Relaxed structures: I4/mmm In(001) on I41md NbAs(001)

10 cells of In(001) on 9 of NbAs(001), with [3-10] along [010]; the film is strained by −0.9% and −0.9% in the plane and +2.4% along its normal. The learned potential PET-MAD placed the film on the substrate, for up to three pairs of terminations. DFT then relaxed up to 6 Å on each side of the interface, with the rest of the substrate held and the rest of the film rigid, and the same atoms of each slab alone.

The interface (As36In50Nb36), relaxed in r2SCAN+rVV10:
122
Lattice="10.3606 0 0 0 10.3606 0 0 0 34.56" pbc="T T F"
As 1.724 1.72 6.565
As 5.178 1.72 6.565
As 8.631 1.72 6.565
As 1.724 5.173 6.565
As 5.178 5.173 6.565
As 8.631 5.173 6.565
As 1.724 8.627 6.565
As 5.178 8.627 6.565
As 8.631 8.627 6.565
Nb 0 3.447 7.49
Nb 3.454 3.447 7.49
Nb 6.907 3.447 7.49
Nb 0 6.901 7.49
Nb 3.454 6.901 7.49
Nb 6.907 6.901 7.49
Nb 0 10.354 7.49
Nb 3.454 10.354 7.49
Nb 6.907 10.354 7.49
As 0.001 1.72 9.489
As 3.454 1.72 9.489
As 6.908 1.72 9.489
As 0.001 5.173 9.489
As 3.454 5.173 9.489
As 6.908 5.173 9.489
As 0.001 8.627 9.489
As 3.454 8.627 9.489
As 6.908 8.627 9.489
Nb 1.728 3.448 10.462
Nb 5.182 3.448 10.462
Nb 8.635 3.448 10.462
Nb 1.728 6.902 10.462
Nb 5.182 6.902 10.462
Nb 8.635 6.902 10.462
Nb 1.728 10.355 10.462
Nb 5.182 10.355 10.462
Nb 8.635 10.355 10.462
As 0.005 3.442 12.419
As 3.451 3.442 12.419
As 6.907 3.436 12.403
As 0.005 6.912 12.419
As 3.451 6.911 12.419
As 6.909 6.917 12.403
As 0.007 10.357 12.427
As 3.449 10.358 12.427
As 6.908 10.357 12.413
Nb 1.727 1.725 13.414
Nb 5.183 1.714 13.387
Nb 8.633 1.714 13.385
Nb 1.728 5.177 13.396
Nb 5.188 5.178 13.353
Nb 8.629 5.176 13.352
Nb 1.729 8.629 13.414
Nb 5.183 8.64 13.386
Nb 8.633 8.64 13.386
As 5.204 3.474 15.308
As 8.602 3.468 15.308
As 5.214 6.888 15.308
As 8.61 6.881 15.307
As 8.607 0.001 15.383
As 1.73 3.476 15.39
As 1.725 6.879 15.389
As 1.728 10.358 15.402
As 5.208 10.354 15.384
Nb 3.487 1.749 16.255
Nb 6.897 1.753 16.312
Nb 10.331 1.753 16.254
Nb 3.496 5.184 16.304
Nb 6.908 5.178 16.343
Nb 10.32 5.173 16.303
Nb 3.485 8.601 16.253
Nb 6.918 8.604 16.312
Nb 10.327 8.606 16.251
In 5.111 3.325 18.257
In 8.764 3.378 18.253
In 5.052 6.981 18.253
In 8.706 7.033 18.254
In 9.932 0.069 18.591
In 1.808 2.169 18.582
In 1.641 8.178 18.575
In 3.883 10.277 18.596
In 6.909 0.01 18.799
In 1.73 5.175 18.779
In 6.905 5.197 20.217
In 5.814 8.152 20.949
In 1.72 0.016 21.018
In 7.986 2.25 20.953
In 3.964 4.129 20.962
In 9.844 6.274 20.966
In 4.948 1.067 21.069
In 0.696 3.247 21.078
In 2.745 7.152 21.085
In 8.852 9.341 21.081
In 6.898 0.019 23.304
In 10.006 1.055 23.304
In 2.754 2.091 23.304
In 5.862 3.127 23.304
In 8.97 4.163 23.304
In 1.718 5.199 23.304
In 4.826 6.236 23.304
In 7.934 7.272 23.304
In 0.682 8.308 23.304
In 3.79 9.344 23.304
In 1.718 0.012 25.679
In 4.827 1.048 25.679
In 7.935 2.084 25.679
In 0.682 3.12 25.679
In 3.791 4.156 25.679
In 6.899 5.192 25.679
In 10.007 6.228 25.679
In 2.755 7.264 25.679
In 5.863 8.3 25.679
In 8.971 9.336 25.679
In 6.899 0.017 28.07
In 10.007 1.054 28.07
In 2.755 2.09 28.07
In 5.863 3.126 28.07
In 8.971 4.162 28.07
In 1.719 5.198 28.07
In 4.827 6.234 28.07
In 7.935 7.27 28.07
In 0.683 8.306 28.07
In 3.791 9.342 28.07

The strained slab of I4/mmm In(001) alone (In50), relaxed in r2SCAN+rVV10:
50
Lattice="10.3606 0 0 0 10.3606 0 0 0 23.04" pbc="T T F"
In 6.896 0.031 6.755
In 10.004 1.067 6.755
In 2.752 2.103 6.755
In 5.86 3.139 6.755
In 8.968 4.175 6.755
In 1.716 5.211 6.755
In 4.824 6.247 6.755
In 7.932 7.283 6.755
In 0.68 8.32 6.755
In 3.788 9.356 6.755
In 1.716 0.028 9.146
In 4.824 1.064 9.146
In 7.932 2.1 9.146
In 0.679 3.136 9.146
In 3.788 4.172 9.146
In 6.896 5.208 9.146
In 10.004 6.244 9.146
In 2.752 7.28 9.146
In 5.86 8.316 9.146
In 8.968 9.352 9.146
In 6.896 0.031 11.52
In 10.004 1.067 11.52
In 2.752 2.103 11.52
In 5.86 3.139 11.52
In 8.968 4.175 11.52
In 1.716 5.211 11.52
In 4.824 6.247 11.52
In 7.932 7.283 11.52
In 0.68 8.319 11.52
In 3.788 9.355 11.52
In 1.716 0.023 13.894
In 4.825 1.059 13.894
In 7.933 2.095 13.894
In 0.68 3.131 13.894
In 3.789 4.168 13.894
In 6.897 5.204 13.894
In 10.005 6.24 13.894
In 2.753 7.276 13.894
In 5.861 8.312 13.894
In 8.969 9.348 13.894
In 6.897 0.029 16.285
In 10.005 1.065 16.285
In 2.753 2.101 16.285
In 5.861 3.137 16.285
In 8.969 4.173 16.285
In 1.717 5.209 16.285
In 4.825 6.245 16.285
In 7.933 7.281 16.285
In 0.681 8.317 16.285
In 3.789 9.353 16.285
